Relaxed structures from a DFT study of PF3 adsorbed on Rh(111) precovered with 6.0 Cl per nm²

They can include metastable forms and reference structures, such as a clean host or a free molecule. Learned potentials proposed many of the starting structures, and made any amorphous part.

A slab (Cl6F3PRh64), relaxed in rev-vdW-DF2 with the first 32 atoms held:
74
Lattice="10.7803 0 0 -5.3901 9.336 0 0 0 22.5" pbc="T T F"
Rh 0 1.556 6
Rh 2.695 1.556 6
Rh 5.39 1.556 6
Rh 8.085 1.556 6
Rh -1.347 3.89 6
Rh 1.347 3.89 6
Rh 4.043 3.89 6
Rh 6.738 3.89 6
Rh -2.695 6.224 6
Rh 0 6.224 6
Rh 2.695 6.224 6
Rh 5.39 6.224 6
Rh -4.043 8.558 6
Rh -1.348 8.558 6
Rh 1.348 8.558 6
Rh 4.043 8.558 6
Rh 1.347 0.778 8.2
Rh 4.043 0.778 8.2
Rh 6.738 0.778 8.2
Rh 9.433 0.778 8.2
Rh 0 3.112 8.2
Rh 2.695 3.112 8.2
Rh 5.39 3.112 8.2
Rh 8.085 3.112 8.2
Rh -1.347 5.446 8.2
Rh 1.347 5.446 8.2
Rh 4.043 5.446 8.2
Rh 6.738 5.446 8.2
Rh -2.695 7.78 8.2
Rh 0 7.78 8.2
Rh 2.695 7.78 8.2
Rh 5.39 7.78 8.2
Rh -0.007 0.013 10.375
Rh 8.082 0.003 10.418
Rh 1.352 2.329 10.361
Rh 4.04 2.347 10.364
Rh 6.724 2.327 10.374
Rh 9.421 2.338 10.361
Rh -2.684 4.672 10.404
Rh -0.016 4.687 10.374
Rh 2.682 4.666 10.364
Rh 5.409 4.67 10.372
Rh -1.359 7.014 10.403
Rh 1.355 6.999 10.372
Rh 4.046 7.01 10.364
Rh 6.729 6.993 10.405
Rh -2.705 9.317 10.371
Rh 0 9.328 10.365
Rh 0.004 1.559 12.517
Rh 2.684 1.569 12.518
Rh 5.385 1.564 12.526
Rh -1.34 3.918 12.527
Rh 1.359 3.894 12.522
Rh 4.031 3.877 12.521
Rh 2.688 6.218 12.52
Rh 5.402 6.205 12.528
Rh -1.382 8.554 12.526
Rh 8.048 1.545 12.569
Rh 6.738 3.873 12.561
Rh 0.013 6.24 12.567
Rh 1.376 8.535 12.561
Rh -4.066 8.572 12.571
Rh 4.042 8.595 12.565
Rh -2.699 6.225 12.757
Cl 3.966 0.878 14.407
Cl 0.107 3.126 14.409
Cl 3.981 5.343 14.409
Cl 7.326 2.662 14.556
Cl 0.751 7.374 14.56
Cl 5.367 8.655 14.557
P -2.703 6.229 14.908
F -1.634 5.38 15.691
F 6.807 5.727 15.689
F -2.503 7.579 15.691

A slab (Cl6F3PRh64), relaxed in rev-vdW-DF2 with the first 32 atoms held:
74
Lattice="10.7803 0 0 -5.3901 9.336 0 0 0 22.5" pbc="T T F"
Rh 0 1.556 6
Rh 2.695 1.556 6
Rh 5.39 1.556 6
Rh 8.085 1.556 6
Rh -1.347 3.89 6
Rh 1.347 3.89 6
Rh 4.043 3.89 6
Rh 6.738 3.89 6
Rh -2.695 6.224 6
Rh 0 6.224 6
Rh 2.695 6.224 6
Rh 5.39 6.224 6
Rh -4.043 8.558 6
Rh -1.348 8.558 6
Rh 1.348 8.558 6
Rh 4.043 8.558 6
Rh 1.347 0.778 8.2
Rh 4.043 0.778 8.2
Rh 6.738 0.778 8.2
Rh 9.433 0.778 8.2
Rh 0 3.112 8.2
Rh 2.695 3.112 8.2
Rh 5.39 3.112 8.2
Rh 8.085 3.112 8.2
Rh -1.347 5.446 8.2
Rh 1.347 5.446 8.2
Rh 4.043 5.446 8.2
Rh 6.738 5.446 8.2
Rh -2.695 7.78 8.2
Rh 0 7.78 8.2
Rh 2.695 7.78 8.2
Rh 5.39 7.78 8.2
Rh 2.702 0.003 10.369
Rh 5.389 0.011 10.361
Rh 10.766 0.012 10.398
Rh 1.353 2.335 10.365
Rh 4.031 2.335 10.43
Rh 9.422 2.321 10.368
Rh 6.719 2.357 10.373
Rh 0.005 4.682 10.37
Rh 2.681 4.665 10.425
Rh 5.369 4.663 10.383
Rh 8.085 4.662 10.36
Rh -1.361 7.002 10.36
Rh 1.356 7 10.36
Rh 4.056 6.99 10.372
Rh 6.73 7.013 10.367
Rh 2.68 9.331 10.383
Rh -0.051 1.539 12.53
Rh -1.36 3.902 12.509
Rh 1.339 3.913 12.55
Rh 6.737 3.898 12.532
Rh -2.675 6.232 12.5
Rh -0.003 6.211 12.529
Rh 5.394 6.235 12.531
Rh -4.041 8.568 12.54
Rh -1.359 8.556 12.519
Rh 1.342 8.557 12.503
Rh 2.706 1.524 12.568
Rh 5.398 1.585 12.572
Rh 8.068 1.566 12.554
Rh 2.72 6.223 12.571
Rh 4.046 8.552 12.559
Rh 4.003 3.875 12.787
Cl -0.152 3.153 14.405
Cl 6.934 5.549 14.405
Cl -0.119 7.681 14.414
Cl 1.917 0.32 14.549
Cl 6.8 1.567 14.556
Cl 3.408 7.451 14.559
P 3.771 3.808 14.929
F 2.424 4.311 15.577
F 3.86 2.421 15.669
F 4.734 4.595 15.894

A slab (Cl6F3PRh64), relaxed in rev-vdW-DF2 with the first 32 atoms held:
74
Lattice="10.7803 0 0 -5.3901 9.336 0 0 0 22.5" pbc="T T F"
Rh 0 1.556 6
Rh 2.695 1.556 6
Rh 5.39 1.556 6
Rh 8.085 1.556 6
Rh -1.347 3.89 6
Rh 1.347 3.89 6
Rh 4.043 3.89 6
Rh 6.738 3.89 6
Rh -2.695 6.224 6
Rh 0 6.224 6
Rh 2.695 6.224 6
Rh 5.39 6.224 6
Rh -4.043 8.558 6
Rh -1.348 8.558 6
Rh 1.348 8.558 6
Rh 4.043 8.558 6
Rh 1.347 0.778 8.2
Rh 4.043 0.778 8.2
Rh 6.738 0.778 8.2
Rh 9.433 0.778 8.2
Rh 0 3.112 8.2
Rh 2.695 3.112 8.2
Rh 5.39 3.112 8.2
Rh 8.085 3.112 8.2
Rh -1.347 5.446 8.2
Rh 1.347 5.446 8.2
Rh 4.043 5.446 8.2
Rh 6.738 5.446 8.2
Rh -2.695 7.78 8.2
Rh 0 7.78 8.2
Rh 2.695 7.78 8.2
Rh 5.39 7.78 8.2
Rh 5.388 0.002 10.347
Rh 2.695 0.001 10.363
Rh 8.077 0 10.389
Rh -1.341 2.325 10.362
Rh 4.032 2.336 10.405
Rh 6.723 2.339 10.366
Rh 1.353 2.351 10.37
Rh -0.013 4.667 10.372
Rh 2.704 4.67 10.385
Rh 5.394 4.659 10.403
Rh 8.075 4.676 10.358
Rh -1.352 6.998 10.4
Rh 1.351 7.003 10.366
Rh 4.037 6.982 10.409
Rh 6.728 7.015 10.373
Rh 5.373 9.328 10.368
Rh 8.098 1.539 12.524
Rh -0.01 1.563 12.524
Rh 2.694 1.579 12.53
Rh -1.341 3.89 12.526
Rh 1.333 3.886 12.545
Rh 6.729 3.877 12.525
Rh -0.047 6.223 12.526
Rh -1.339 8.55 12.541
Rh -4.049 8.554 12.521
Rh 1.34 8.579 12.55
Rh 5.377 1.547 12.553
Rh 2.708 6.231 12.556
Rh 5.392 6.237 12.57
Rh -2.703 6.253 12.563
Rh 4.017 8.555 12.559
Rh 4.059 3.881 12.748
Cl 1.318 0.813 14.389
Cl 8.197 3.056 14.401
Cl 1.171 5.445 14.417
Cl 5.28 0.004 14.456
Cl 6.776 6.34 14.549
Cl 3.515 8.408 14.787
P 4.124 3.833 14.899
F 5.364 3.193 15.628
F 3.007 3.052 15.692
F 4.065 5.17 15.721
